Relaxed crystal structures

HfTeSe4 (P2/m), relaxed in HSE06+D3:
{"group": "P2/m", "cell": {"a": 5.914, "b": 3.785, "c": 6.698, "beta": 90.8}, "sites": [["Hf", "1a", 0, 0, 0], ["Te", "1f", 0, 0.5, 0.5], ["Se", "2m", 0.2675, 0, 0.3223], ["Se", "2n", 0.2624, 0.5, 0.8422]]}

HfSe2Br2 (C2/m), relaxed in HSE06+D3:
{"group": "C2/m", "cell": {"a": 6.618, "b": 12.275, "c": 6.836, "beta": 111.89}, "sites": [["Hf", "4g", 0, 0.1401, 0], ["Se", "4i", 0.1393, 0, 0.3365], ["Se", "4i", 0.3406, 0, 0.1215], ["Br", "8j", 0.2265, 0.212, 0.7543]]}

HfSe2S (P21/m), relaxed in HSE06+D3:
{"group": "P2_1/m", "cell": {"a": 5.161, "b": 3.633, "c": 9.081, "beta": 97.65}, "sites": [["Hf", "2e", 0.2162, 0.25, 0.3502], ["Se", "2e", 0.0593, 0.25, 0.8265], ["Se", "2e", 0.6089, 0.25, 0.8375], ["S", "2e", 0.7374, 0.25, 0.4489]]}

HfSe2I2 (C2/m), relaxed in HSE06+D3:
{"group": "C2/m", "cell": {"a": 7.096, "b": 12.559, "c": 7.254, "beta": 111.54}, "sites": [["Hf", "4g", 0, 0.135, 0], ["Se", "4i", 0.13, 0, 0.318], ["Se", "4i", 0.3192, 0, 0.116], ["I", "8j", 0.2649, 0.2955, 0.248]]}

HfSe2IBr (C2), relaxed in HSE06+D3:
{"group": "C2", "cell": {"a": 6.839, "b": 12.441, "c": 7.029, "beta": 109.36}, "sites": [["Hf", "2a", 0, 0.1375, 0], ["Hf", "2a", 0, 0.8623, 0], ["Se", "4c", 0.1209, 0.0012, 0.3223], ["Se", "4c", 0.3251, -0.0002, 0.116], ["Br", "4c", 0.2452, 0.2102, 0.7742], ["I", "4c", 0.2383, 0.7932, 0.7375]]}

HfSe2Cl2 (C2/m), relaxed in HSE06+D3:
{"group": "C2/m", "cell": {"a": 6.35, "b": 12.023, "c": 6.624, "beta": 112.12}, "sites": [["Hf", "4g", 0, 0.1444, 0], ["Se", "4i", 0.1408, 0, 0.3463], ["Se", "4i", 0.3537, 0, 0.1274], ["Cl", "8j", 0.2207, 0.2166, 0.7607]]}

HfZr2Se6 (P-3m1), relaxed in HSE06+D3:
{"group": "P-3m1", "cell": {"a": 3.715, "c": 17.869}, "sites": [["Hf", "1a", 0, 0, 0], ["Zr", "2c", 0, 0, 0.3336], ["Se", "2d", "1/3", "2/3", 0.0876], ["Se", "2d", "1/3", "2/3", 0.422], ["Se", "2d", "1/3", "2/3", 0.7548]]}

HfSeS (P3m1), relaxed in HSE06+D3:
{"group": "P3m1", "cell": {"a": 3.652, "c": 5.835}, "sites": [["Hf", "1a", 0, 0, 0], ["Se", "1b", "1/3", "2/3", 0.2761], ["S", "1c", "2/3", "1/3", 0.7607]]}
